Relaxed structures from a DFT study of gaseous Mo(CO)4(NH3); name: amminetetracarbonylmolybdenum

They can include metastable forms and fragments. An ion may have rearranged or come apart. Learned potentials proposed many of the starting structures.

The neutral form of Mo(CO)4(NH3) (4 C, 3 H, 1 Mo, 1 N and 4 O atoms, singlet), relaxed in ωB97X-D3(BJ):
13
pbc="F F F"
Mo 0.129 -0.032 -0.427
C -0.68 1.804 -0.812
O -1.241 2.775 -1.049
C 0.696 -1.967 -0.102
O 0.899 -3.084 0.054
C -1.565 -0.504 0.343
O -2.583 -0.785 0.818
C -0.587 -0.62 -2.156
O -1.006 -0.968 -3.173
N 1.37 0.759 1.384
H 1.629 1.74 1.343
H 0.733 0.655 2.168
H 2.204 0.227 1.609

The cation of Mo(CO)4(NH3) (4 C, 3 H, 1 Mo, 1 N and 4 O atoms, charge +1, doublet), relaxed in ωB97X-D3(BJ):
13
pbc="F F F"
Mo -0.039 0.394 0.228
C 1.055 0.081 -1.411
O 1.663 -0.095 -2.355
C 0.679 2.333 0.206
O 1.08 3.391 0.186
C 1.495 -0.104 1.56
O 2.351 -0.349 2.258
C -1.564 0.896 -1.084
O -2.358 1.177 -1.841
N -0.983 -1.655 0.522
H -0.286 -2.387 0.384
H -1.347 -1.808 1.463
H -1.746 -1.872 -0.115

The anion of Mo(CO)4(NH3) (4 C, 3 H, 1 Mo, 1 N and 4 O atoms, charge -1, doublet), relaxed in ωB97X-D3(BJ):
13
pbc="F F F"
Mo -0.282 -0.282 -0.235
C -0.61 1.082 -1.693
O -0.822 1.894 -2.508
C -1.025 0.769 1.19
O -1.523 1.392 2.052
C 0.22 -1.87 0.914
O 0.481 -2.772 1.611
C -2.054 -1.03 -0.515
O -3.129 -1.468 -0.663
N 1.942 0.484 -0.066
H 2.573 -0.063 -0.638
H 2.23 0.41 0.902
H 1.998 1.453 -0.351
